Relaxed structures from a DFT study of interstitial H in amorphous In-Zn oxide (In:Zn = 2:1)

They can include metastable forms and reference structures, such as a clean host or a free molecule. Learned potentials proposed many of the starting structures, and made any amorphous part.

A periodic cell (HIn48O96Zn24, charge +1), relaxed in HSE06:
169
Lattice="12.9793 0 0 0 12.9793 0 0 0 12.9793" pbc="T T T"
O 10.6 5.133 0.082
In 7.423 1.599 0.31
In 4.367 7.639 0.429
Zn 10.377 3.239 0.461
O 2.289 6.984 0.509
In 12.553 11.002 0.5
O 0.463 1.765 0.566
O 4.807 5.649 0.604
In 10.333 8.644 0.638
O 10.934 12.496 0.607
Zn 7.696 6.799 0.769
O 12.101 7.202 0.848
Zn 7.153 9.984 0.821
In 2.774 4.912 0.925
O 9.012 10.476 0.859
O 5.309 1.364 0.997
O 6.346 8.222 1.028
O 8.569 3.088 1.083
O 3.997 9.626 1.066
Zn 2 0.527 1.302
O 7.667 0.16 1.829
Zn 0.833 7.233 1.815
In 5.616 12.351 1.805
O 11.525 9.805 1.903
In 2.298 10.399 1.944
O 0.806 11.974 1.927
In 0.443 3.214 2.036
O 9.319 7.329 1.979
O 11.364 3.738 2.216
In 10.849 5.854 2.194
O 3.496 12.3 2.157
In 9.648 12.099 2.298
O 1.109 5.218 2.484
O 7.209 5.774 2.534
O 2.242 1.967 2.646
O 3.914 4.087 2.563
Zn 8.162 4.05 2.684
O 6.407 10.613 2.695
In 5.218 5.604 2.849
In 4.331 2.118 2.884
O 3.964 7.28 2.898
O 1.189 8.823 2.94
In 5.099 9.036 2.875
O 9.694 1.172 3.468
Zn 12.842 12.787 3.476
O 12.806 1.843 3.636
O 11.988 6.952 3.626
In 12.12 9.085 3.676
O 11.247 11.814 3.796
O 5.497 0.591 3.855
In 7.618 0.997 3.903
O 9.518 5.183 3.929
In 8.308 7.073 3.9
O 3.48 10.105 3.947
O 7.226 3.045 4.043
Zn 3.1 12.18 4.042
In 10.964 2.67 4.061
O 8.492 11.852 4.087
Zn 2.628 8.162 4.243
O 6.451 8.219 4.303
In 0.46 5.716 4.446
In 7.446 10.155 4.527
O 9.128 8.903 4.638
In 1.55 2.051 4.842
O 1.331 12.86 4.824
O 5.362 5.096 4.91
O 3.688 2.254 5.042
O 11.925 4.3 5.189
O 1.645 4.204 5.251
In 10.048 12.59 5.316
Zn 7.249 4.332 5.456
O 1.396 7.245 5.588
O 12.022 9.379 5.671
Zn 4.724 0.833 5.835
In 3.656 4.237 5.754
O 3.925 8.181 5.848
O 7.665 6.26 5.865
O 3.583 12.213 5.933
O 8.086 0.664 6.047
O 10.765 1.521 5.966
In 10.225 5.198 5.994
In 5.614 6.96 5.965
In 4.094 10.213 6.104
O 6.261 10.679 6.176
In 10.104 9.199 6.444
Zn 0.452 8.663 6.742
In 1.527 12.138 6.783
O 8.73 3.949 6.854
Zn 0.184 4.123 6.907
O 10.152 7.085 6.854
O 9.933 11.264 6.94
O 0.794 2.193 6.951
Zn 2.755 7.031 7.046
O 1.889 10.083 7.041
Zn 6.901 12.498 7.033
O 4.214 5.741 7.199
Zn 12.123 1.296 7.331
In 9.172 1.979 7.299
O 3.144 3.449 7.64
Zn 8.121 7.159 7.606
O 5.38 0.665 7.668
O 12.676 12.475 7.706
O 11.491 4.728 7.874
O 6.108 7.652 7.886
O 8.515 9.159 7.982
H 2.114 4.721 8.067
O 1.361 5.35 8.086
In 6.458 9.714 8.212
O 4.41 10.41 8.246
O 12.849 7.857 8.446
O 6.444 3.708 8.59
O 2.37 12.954 8.584
In 2.16 2.033 8.703
In 11.056 6.683 8.713
O 10.887 1.875 8.755
In 4.517 4.347 8.843
Zn 8.191 4.466 8.817
O 7.127 11.625 8.76
O 2.909 7.812 8.918
In 9.169 11.19 8.857
O 8.158 1.27 8.957
In 2.491 9.856 9.094
In 4.323 12.367 9.077
O 8.768 6.336 9.341
In 6.198 1.809 9.393
Zn 1.227 6.783 9.379
O 10.482 8.559 9.598
In 11.583 3.584 9.746
In 12.534 12.206 9.693
In 4.883 7.558 9.797
O 0.623 10.402 9.848
O 4.014 2.359 9.901
O 0.662 2.703 10.056
O 10.481 12.306 10.12
O 9.355 3.715 10.212
O 6.447 8.839 10.229
O 4.756 5.604 10.428
In 8.505 8.436 10.395
In 12.271 8.96 10.432
In 9.541 1.476 10.481
O 11.516 5.554 10.51
O 5.512 0.174 10.603
O 3.362 11.102 10.641
O 8.476 10.557 10.805
O 0.594 7.434 11.136
Zn 6.967 11.913 11.118
In 9.31 5.491 11.437
O 3.88 8.445 11.519
O 6.329 2.632 11.664
Zn 1.935 11.876 11.694
O 0.06 12.503 11.654
O 10.989 2.271 11.807
O 8.39 0.318 11.861
In 1.541 2.622 11.935
In 4.451 1.585 11.968
In 5.66 4.584 12.02
O 11.339 9.931 12.089
Zn 4.504 10.286 12.075
In 9.769 11.523 12.093
O 9.198 7.601 12.153
Zn 1.941 8.423 12.158
O 2.617 0.667 12.32
O 7.431 5.551 12.277
In 12.525 5.876 12.309
O 3.435 3.438 12.485
Zn 12.005 0.885 12.654
O 6.01 11.282 12.796
O 0.867 4.398 12.9
O 1.47 10.196 12.889

A periodic cell (HIn48O96Zn24, charge +1), relaxed in r2SCAN:
169
Lattice="12.9793 0 0 0 12.9793 0 0 0 12.9793" pbc="T T T"
O 10.569 5.165 0.046
In 7.448 1.584 0.265
O 0.519 1.806 0.424
Zn 10.376 3.259 0.401
In 12.554 10.987 0.448
In 4.29 7.664 0.524
O 2.192 7.041 0.644
In 10.314 8.625 0.556
O 10.937 12.519 0.558
O 4.759 5.679 0.687
Zn 7.636 6.77 0.766
O 12.07 7.23 0.787
Zn 7.162 9.925 0.82
O 8.999 10.46 0.767
O 5.38 1.382 0.942
O 8.559 3.11 1.011
In 2.714 4.942 1.033
O 6.32 8.201 1.06
O 3.994 9.678 1.118
Zn 1.971 0.544 1.265
O 7.719 0.113 1.755
O 11.483 9.807 1.849
In 5.633 12.323 1.754
In 0.398 3.166 1.95
O 9.285 7.334 1.927
Zn 0.69 7.397 1.902
O 0.77 12.013 1.878
In 2.3 10.492 2.027
O 11.318 3.715 2.137
O 3.486 12.354 2.142
In 10.855 5.872 2.167
In 9.662 12.056 2.236
O 1.032 5.139 2.474
O 7.214 5.762 2.549
O 2.214 2.01 2.577
Zn 8.178 4.057 2.611
O 3.858 4.125 2.732
O 6.473 10.591 2.68
In 4.326 2.114 2.805
In 5.216 5.625 2.878
In 5.107 9.067 2.929
O 3.945 7.31 2.955
O 1.15 8.961 3.051
O 9.719 1.051 3.425
O 12.075 7.04 3.527
Zn 12.886 12.728 3.485
O 5.488 0.507 3.631
O 12.768 1.772 3.559
In 11.984 9.287 3.744
O 11.331 11.651 3.832
In 7.589 0.925 3.855
O 9.523 5.206 3.909
In 8.353 7.093 3.899
In 10.927 2.628 3.973
O 7.335 3.009 4
O 3.551 10.203 3.984
O 8.531 11.81 4.056
Zn 3.459 12.388 4.094
Zn 2.583 8.181 4.255
O 6.485 8.201 4.326
In 0.425 5.678 4.439
In 7.492 10.123 4.541
O 9.225 8.908 4.676
In 1.502 2.064 4.767
O 1.399 12.871 4.782
O 3.66 2.178 4.918
O 5.423 5.056 4.946
O 11.911 4.228 5.033
Zn 7.347 4.37 5.316
In 10.081 12.531 5.284
O 1.634 4.229 5.395
O 1.391 7.187 5.624
In 3.695 4.156 5.716
O 3.924 8.174 5.824
O 11.99 9.396 5.786
O 10.746 1.487 5.897
O 7.672 6.246 5.855
O 7.983 0.641 6.016
In 10.32 5.134 5.975
In 5.599 6.924 5.977
O 3.647 12.331 6.039
In 4.051 10.245 6.095
O 6.237 10.665 6.149
Zn 4.248 1.21 6.466
In 10.092 9.189 6.609
Zn 0.46 8.616 6.732
In 1.508 12.118 6.734
O 10.183 7.012 6.838
O 0.814 2.198 6.916
O 8.72 3.937 6.859
Zn 6.711 12.479 6.917
Zn 2.786 7.079 7.038
O 1.893 10.054 6.983
O 9.816 11.306 6.976
Zn 0.552 4.225 7.144
In 9.145 1.932 7.218
O 4.063 5.627 7.198
Zn 12.105 1.367 7.273
O 3.611 2.882 7.486
Zn 8.115 7.086 7.581
H 6.126 3.566 7.727
O 12.651 12.531 7.651
O 11.712 4.714 7.803
O 5.415 0.703 7.875
O 6.055 7.561 7.911
O 8.433 9.041 7.955
In 6.425 9.656 8.191
O 4.374 10.341 8.231
O 0.007 7.725 8.423
O 10.82 1.945 8.643
O 2.357 12.879 8.591
In 2.008 1.966 8.665
O 6.379 3.676 8.653
O 1.643 4.849 8.728
In 11.138 6.634 8.672
O 6.917 11.621 8.739
Zn 8.238 4.482 8.761
In 9.011 11.662 8.837
O 8.252 1.026 8.913
O 2.926 7.743 8.92
In 3.738 4.408 8.966
In 2.465 9.784 9.077
In 4.326 12.27 9.127
O 8.78 6.3 9.31
Zn 1.292 6.603 9.41
O 10.554 8.559 9.414
In 6.367 1.716 9.521
In 11.65 3.554 9.715
In 12.619 12.306 9.667
In 4.907 7.504 9.849
O 0.61 10.423 9.757
O 0.418 2.333 10.057
O 10.539 12.445 10.131
O 3.326 2.571 10.21
O 9.262 3.672 10.196
In 8.57 8.522 10.248
O 6.453 8.844 10.236
O 4.678 5.532 10.406
In 12.3 8.957 10.366
In 9.599 1.511 10.475
O 11.476 5.512 10.476
O 5.436 0.191 10.666
O 8.494 10.653 10.67
O 3.363 11.025 10.652
O 0.601 7.426 11.114
Zn 6.913 11.856 11.142
In 9.241 5.505 11.41
O 6.287 2.631 11.517
O 3.854 8.389 11.562
Zn 1.966 11.831 11.727
O 0.077 12.432 11.671
O 8.337 0.33 11.771
O 11.009 2.301 11.8
In 1.669 2.669 11.777
In 4.425 1.566 12.023
O 9.178 7.626 12.03
O 11.325 9.917 12.012
In 9.789 11.539 12.031
In 5.529 4.566 12.058
Zn 4.48 10.227 12.099
Zn 1.897 8.397 12.196
O 2.636 0.597 12.34
O 7.346 5.526 12.284
In 12.528 5.878 12.271
Zn 12.059 0.891 12.583
O 3.568 3.446 12.702
O 0.947 4.431 12.755
O 6.005 11.227 12.778
O 1.486 10.175 12.911

A periodic cell (HIn48O96Zn24, charge +1), relaxed in HSE06:
169
Lattice="12.9793 0 0 0 12.9793 0 0 0 12.9793" pbc="T T T"
O 10.585 5.12 0.05
In 7.441 1.563 0.242
O 0.501 1.816 0.421
Zn 10.358 3.22 0.411
In 4.32 7.658 0.494
In 12.551 10.987 0.467
O 2.236 7.02 0.621
In 10.326 8.619 0.601
O 10.936 12.495 0.557
O 4.774 5.68 0.667
Zn 7.648 6.781 0.744
O 12.074 7.189 0.798
Zn 7.162 9.96 0.805
O 9.021 10.451 0.815
O 5.379 1.368 0.922
O 8.527 3.097 0.992
In 2.739 4.931 1.015
O 6.331 8.216 1.038
O 3.99 9.655 1.102
Zn 1.97 0.545 1.265
O 7.723 0.123 1.749
In 5.638 12.339 1.748
In 0.406 3.168 1.949
Zn 0.733 7.314 1.875
O 9.31 7.309 1.949
O 11.534 9.775 1.863
O 0.781 12 1.885
In 2.309 10.477 1.999
O 3.494 12.329 2.135
O 11.325 3.709 2.153
In 10.854 5.845 2.175
In 9.66 12.092 2.253
O 1.074 5.122 2.484
O 7.204 5.762 2.536
O 2.225 2.002 2.579
Zn 8.143 4.036 2.601
O 3.902 4.105 2.673
O 6.445 10.605 2.67
In 4.327 2.111 2.816
In 5.214 5.624 2.874
In 5.105 9.065 2.901
O 3.967 7.305 2.952
O 1.199 8.912 3.008
O 9.691 1.112 3.429
O 12.104 6.987 3.52
Zn 12.881 12.744 3.485
O 5.501 0.534 3.607
O 12.791 1.806 3.572
In 12.097 9.182 3.691
O 11.285 11.735 3.794
In 7.586 0.945 3.859
O 9.511 5.215 3.933
In 8.324 7.085 3.88
In 10.949 2.634 3.995
O 7.311 3.019 4.013
O 3.557 10.185 3.989
O 8.506 11.83 4.054
Zn 3.413 12.358 4.08
Zn 2.62 8.182 4.263
O 6.468 8.22 4.307
In 0.453 5.656 4.444
In 7.456 10.15 4.527
O 9.152 8.903 4.635
In 1.515 2.074 4.779
O 1.384 12.887 4.8
O 3.66 2.191 4.932
O 5.399 5.08 4.943
O 11.907 4.254 5.055
Zn 7.353 4.394 5.316
In 10.054 12.55 5.281
O 1.653 4.224 5.401
O 1.408 7.182 5.617
O 12.017 9.339 5.702
In 3.706 4.153 5.754
O 3.939 8.197 5.849
O 10.748 1.489 5.904
O 7.661 6.277 5.853
O 8.031 0.634 6.021
In 10.312 5.154 5.984
In 5.606 6.947 5.962
O 3.632 12.316 6.017
In 4.089 10.26 6.104
O 6.268 10.678 6.187
Zn 4.241 1.189 6.472
In 10.099 9.164 6.464
Zn 0.465 8.614 6.736
In 1.517 12.12 6.735
O 0.8 2.216 6.929
O 8.726 3.959 6.865
O 10.166 7.037 6.851
O 9.915 11.242 6.92
Zn 2.804 7.067 7.036
O 1.898 10.068 7
Zn 6.812 12.503 7.023
In 9.149 1.951 7.22
Zn 0.519 4.233 7.154
O 4.095 5.632 7.212
Zn 12.103 1.346 7.281
O 3.619 2.883 7.505
Zn 8.116 7.132 7.591
O 12.679 12.525 7.668
H 6.083 3.722 7.755
O 11.672 4.739 7.818
O 5.411 0.667 7.879
O 6.082 7.613 7.88
O 8.495 9.133 7.978
In 6.438 9.686 8.213
O 4.398 10.388 8.247
O 12.941 7.74 8.426
O 2.362 12.927 8.558
O 10.817 1.911 8.659
In 1.978 1.997 8.675
O 6.329 3.777 8.681
O 1.659 4.913 8.673
In 11.106 6.658 8.694
Zn 8.237 4.472 8.785
In 9.149 11.199 8.829
O 7.092 11.617 8.793
O 8.147 1.3 8.914
O 2.925 7.773 8.913
In 3.714 4.426 8.972
In 2.469 9.803 9.07
In 4.275 12.308 9.143
O 8.755 6.326 9.324
Zn 1.271 6.637 9.405
In 6.264 1.799 9.501
O 10.521 8.538 9.533
In 11.583 3.562 9.719
In 12.556 12.219 9.654
In 4.892 7.506 9.824
O 0.592 10.379 9.753
O 0.417 2.458 10.064
O 10.484 12.323 10.076
O 3.31 2.587 10.198
O 9.323 3.705 10.195
O 6.45 8.805 10.216
In 8.529 8.418 10.348
In 9.563 1.441 10.418
O 4.646 5.555 10.408
In 12.292 8.934 10.417
O 11.482 5.53 10.482
O 5.409 0.223 10.642
O 3.333 11.036 10.642
O 8.505 10.529 10.762
O 0.603 7.424 11.13
Zn 6.939 11.88 11.063
In 9.253 5.466 11.441
O 6.248 2.647 11.519
O 3.87 8.4 11.552
O 0.052 12.429 11.631
Zn 1.939 11.846 11.722
O 8.336 0.296 11.761
O 10.926 2.224 11.794
In 1.655 2.689 11.783
In 4.408 1.573 12.03
In 5.527 4.58 12.036
O 9.168 7.573 12.12
O 11.334 9.902 12.055
Zn 4.485 10.241 12.089
In 9.775 11.51 12.056
Zn 1.917 8.398 12.199
O 2.619 0.613 12.334
O 7.344 5.523 12.254
In 12.523 5.859 12.272
Zn 12.053 0.881 12.569
O 3.551 3.45 12.677
O 6.015 11.247 12.742
O 0.946 4.437 12.778
O 1.478 10.183 12.909

A periodic cell (HIn48O96Zn24, charge +1), relaxed in r2SCAN:
169
Lattice="12.9793 0 0 0 12.9793 0 0 0 12.9793" pbc="T T T"
O 10.547 5.222 0.07
In 7.412 1.627 0.31
Zn 10.343 3.311 0.399
In 12.533 10.985 0.444
O 0.344 1.722 0.532
In 4.255 7.596 0.54
In 10.291 8.659 0.517
O 10.898 12.457 0.525
O 4.734 5.579 0.672
O 2.167 6.986 0.651
O 8.922 10.43 0.675
Zn 7.632 6.767 0.828
O 12.066 7.313 0.786
Zn 7.087 9.912 0.816
O 5.31 1.374 0.909
O 8.545 3.128 1.073
In 2.665 4.878 1.084
O 6.268 8.172 1.064
O 3.946 9.636 1.13
Zn 1.896 0.547 1.27
O 7.756 0.094 1.724
In 5.67 12.379 1.84
Zn 0.682 7.355 1.949
O 9.25 7.398 1.89
O 11.338 9.917 1.88
O 0.757 11.998 1.912
In 0.277 3.184 2.002
In 2.282 10.489 2.034
O 11.209 3.733 2.185
In 10.862 5.947 2.171
In 9.73 11.891 2.23
O 3.502 12.437 2.228
O 2.129 2.073 2.487
O 1.002 5.155 2.528
O 7.255 5.718 2.558
Zn 8.364 4.135 2.683
O 6.432 10.58 2.687
In 4.218 2.036 2.769
O 3.844 4.104 2.815
In 5.259 5.573 2.853
O 3.957 7.245 2.934
In 5.074 9.04 2.934
O 1.111 8.972 3.033
O 9.911 0.824 3.366
O 12.11 7.088 3.521
Zn 12.85 12.754 3.518
O 5.705 0.745 3.6
O 12.704 1.782 3.616
In 7.793 0.939 3.781
In 11.969 9.331 3.782
O 9.632 5.417 3.913
In 8.387 7.128 3.927
In 10.782 2.596 4.014
O 3.476 10.149 3.955
O 11.438 11.539 3.968
O 8.584 11.728 4.028
Zn 3.223 12.377 4.12
Zn 2.549 8.157 4.232
O 8.304 2.986 4.253
O 6.489 8.154 4.28
In 0.385 5.673 4.485
In 7.51 10.072 4.507
O 3.521 2.03 4.848
In 1.385 2.107 4.845
O 9.251 8.913 4.753
O 5.61 4.837 4.872
O 1.356 12.882 4.857
O 11.893 4.19 5.024
In 10.116 12.47 5.317
O 1.648 4.243 5.4
Zn 7.463 4.311 5.434
In 3.747 4.069 5.512
O 1.387 7.189 5.63
O 3.947 8.13 5.76
O 10.785 1.44 5.939
O 7.688 6.245 5.857
In 5.623 6.84 5.931
O 11.988 9.363 5.85
O 8.111 0.58 5.966
In 10.364 5.146 5.986
O 3.697 12.25 5.977
In 4.016 10.18 6.065
O 6.201 10.606 6.056
Zn 3.972 1.121 6.546
Zn 6.699 12.433 6.647
In 10.121 9.211 6.73
Zn 0.46 8.584 6.766
In 1.57 12.143 6.818
O 8.83 3.974 6.947
O 10.21 7.005 6.856
H 6.139 1.863 7.01
O 0.864 2.223 7.016
O 4.11 5.617 6.952
Zn 2.813 7.044 7.007
O 1.882 10.06 7.004
O 9.796 11.339 7.079
In 9.167 1.949 7.22
Zn 0.712 4.262 7.223
Zn 12.148 1.405 7.327
O 3.622 2.914 7.326
O 5.743 1.079 7.418
Zn 8.112 7.061 7.575
O 11.856 4.726 7.841
O 12.765 12.589 7.76
O 6.03 7.536 7.881
O 8.383 9.027 7.94
In 6.394 9.64 8.123
O 4.332 10.271 8.215
O 2.777 0.151 8.367
O 0.094 7.655 8.467
O 6.674 11.708 8.53
O 6.354 3.773 8.567
O 10.832 1.949 8.691
In 4.232 4.41 8.728
O 1.933 4.775 8.733
In 11.174 6.629 8.666
In 2.185 2.192 8.758
Zn 8.105 4.519 8.808
In 8.8 11.885 8.811
O 8.172 1.095 8.928
O 2.963 7.705 8.893
In 2.446 9.719 9.083
In 4.461 12.144 9.192
O 8.803 6.345 9.303
O 10.607 8.653 9.258
Zn 1.404 6.49 9.431
In 6.204 1.95 9.521
In 11.653 3.574 9.726
In 12.453 12.2 9.705
O 0.616 10.41 9.786
In 4.926 7.546 9.858
O 3.968 2.488 9.968
O 0.557 2.463 10.101
O 10.434 12.497 10.136
O 9.264 3.738 10.201
In 8.591 8.599 10.153
O 6.451 8.899 10.191
O 4.714 5.579 10.384
In 12.316 8.897 10.353
In 9.518 1.603 10.494
O 11.486 5.539 10.493
O 5.51 0.239 10.614
O 8.362 10.769 10.582
O 3.339 11.025 10.651
O 0.637 7.388 11.119
Zn 6.897 11.979 11.319
In 9.271 5.586 11.377
O 6.319 2.687 11.637
O 3.838 8.385 11.586
Zn 1.917 11.845 11.696
O 0.034 12.452 11.665
O 8.339 0.384 11.822
O 11.002 2.353 11.786
O 9.309 7.707 11.883
In 4.379 1.63 11.982
In 1.47 2.62 11.963
In 5.616 4.639 11.995
O 11.328 9.938 11.959
In 9.734 11.534 11.979
Zn 1.879 8.389 12.233
Zn 4.427 10.217 12.151
O 2.572 0.631 12.312
O 7.388 5.642 12.272
In 12.508 5.912 12.303
Zn 11.923 0.866 12.585
O 3.341 3.419 12.617
O 5.927 11.253 12.836
O 0.769 4.384 12.931
O 1.467 10.187 12.908

A periodic cell (HIn48O96Zn24, charge +1), relaxed in HSE06:
169
Lattice="12.9793 0 0 0 12.9793 0 0 0 12.9793" pbc="T T T"
O 10.541 5.214 0.068
In 7.398 1.629 0.304
Zn 10.332 3.309 0.407
O 0.35 1.73 0.539
In 4.265 7.593 0.534
In 10.297 8.652 0.529
In 12.534 10.974 0.455
O 10.897 12.442 0.537
O 4.74 5.588 0.625
O 2.181 6.981 0.655
O 8.941 10.443 0.699
Zn 7.635 6.779 0.827
O 12.059 7.283 0.78
Zn 7.093 9.929 0.819
O 5.305 1.361 0.891
In 2.67 4.88 1.047
O 8.533 3.111 1.074
O 6.27 8.184 1.056
O 3.94 9.621 1.125
Zn 1.907 0.54 1.268
O 7.744 0.114 1.733
In 5.661 12.388 1.833
Zn 0.677 7.344 1.939
O 9.258 7.392 1.897
O 11.396 9.862 1.866
O 0.764 11.984 1.913
In 0.295 3.179 2.009
In 2.286 10.476 2.021
O 11.226 3.734 2.195
In 10.857 5.941 2.176
In 9.684 11.956 2.222
O 3.505 12.401 2.219
O 2.136 2.036 2.519
O 1.032 5.119 2.537
O 7.231 5.726 2.558
O 3.872 4.086 2.711
Zn 8.333 4.131 2.674
O 6.413 10.591 2.682
In 4.217 2.045 2.773
In 5.239 5.571 2.836
O 3.97 7.248 2.924
In 5.074 9.04 2.918
O 1.125 8.968 3.027
O 9.88 0.867 3.382
O 12.134 7.066 3.502
Zn 12.858 12.748 3.524
O 5.691 0.752 3.577
O 12.725 1.791 3.63
In 7.767 0.964 3.795
In 12.008 9.329 3.758
O 9.612 5.429 3.912
In 8.357 7.125 3.917
O 11.409 11.556 3.939
In 10.821 2.595 4.02
O 3.485 10.139 3.958
O 8.569 11.742 4.023
Zn 3.21 12.347 4.111
O 8.201 3.003 4.243
Zn 2.561 8.159 4.237
O 6.476 8.168 4.271
In 0.392 5.658 4.476
In 7.486 10.088 4.491
In 1.41 2.104 4.847
O 9.19 8.908 4.754
O 3.538 2.076 4.862
O 5.547 4.882 4.864
O 1.358 12.886 4.874
O 11.866 4.212 5.029
In 10.098 12.475 5.302
O 1.647 4.241 5.403
Zn 7.421 4.326 5.433
In 3.735 4.086 5.575
O 1.389 7.179 5.624
O 3.945 8.142 5.772
O 11.963 9.336 5.813
O 10.786 1.426 5.942
O 7.665 6.247 5.859
In 5.614 6.859 5.928
O 8.111 0.595 5.967
In 10.332 5.159 5.975
O 3.694 12.247 5.968
In 4.034 10.186 6.067
O 6.21 10.609 6.06
Zn 3.985 1.125 6.539
In 10.089 9.209 6.676
Zn 6.718 12.433 6.669
Zn 0.445 8.583 6.752
In 1.587 12.15 6.824
O 8.83 3.963 6.937
O 10.202 7.005 6.86
H 6.155 1.844 7.037
O 0.873 2.221 7.018
O 4.13 5.626 6.991
Zn 2.82 7.044 7.013
O 1.881 10.073 7.006
O 9.794 11.338 7.064
In 9.179 1.946 7.222
Zn 0.713 4.258 7.241
Zn 12.156 1.39 7.332
O 5.741 1.069 7.432
O 3.625 2.916 7.351
Zn 8.104 7.072 7.583
O 12.807 12.595 7.796
O 11.851 4.731 7.852
O 6.028 7.57 7.862
O 8.406 9.037 7.954
In 6.412 9.648 8.127
O 4.343 10.294 8.212
O 2.797 0.16 8.356
O 0.088 7.655 8.458
O 6.707 11.699 8.54
O 6.356 3.753 8.592
O 10.835 1.951 8.692
O 1.947 4.801 8.725
In 11.18 6.631 8.659
In 2.187 2.185 8.762
In 4.232 4.403 8.753
Zn 8.117 4.498 8.814
In 8.822 11.868 8.816
O 8.188 1.093 8.93
O 2.967 7.732 8.9
In 2.447 9.736 9.067
In 4.455 12.147 9.201
O 8.787 6.334 9.307
O 10.61 8.605 9.317
Zn 1.404 6.509 9.434
In 6.207 1.943 9.534
In 11.639 3.581 9.714
In 12.449 12.161 9.715
In 4.927 7.558 9.844
O 0.608 10.383 9.783
O 3.958 2.49 9.972
O 0.566 2.505 10.095
O 10.441 12.479 10.137
O 9.284 3.732 10.208
In 8.598 8.593 10.165
O 6.465 8.883 10.174
O 4.758 5.593 10.369
In 12.316 8.883 10.374
In 9.53 1.594 10.492
O 11.484 5.537 10.49
O 5.505 0.245 10.604
O 8.38 10.767 10.592
O 3.333 11.022 10.64
O 0.627 7.384 11.128
Zn 6.907 11.993 11.319
In 9.288 5.596 11.37
O 6.298 2.699 11.642
O 3.855 8.376 11.588
Zn 1.917 11.843 11.705
O 0.03 12.44 11.661
O 8.343 0.393 11.826
O 10.99 2.326 11.799
O 9.294 7.715 11.904
In 4.362 1.652 11.982
In 1.447 2.625 11.962
In 5.662 4.666 11.975
O 11.332 9.938 11.97
In 9.745 11.521 11.987
Zn 1.89 8.377 12.234
Zn 4.429 10.212 12.151
O 2.571 0.632 12.306
O 7.425 5.631 12.279
In 12.494 5.896 12.3
Zn 11.932 0.854 12.597
O 3.296 3.405 12.608
O 5.93 11.256 12.83
O 0.76 4.391 12.928
O 1.465 10.183 12.91
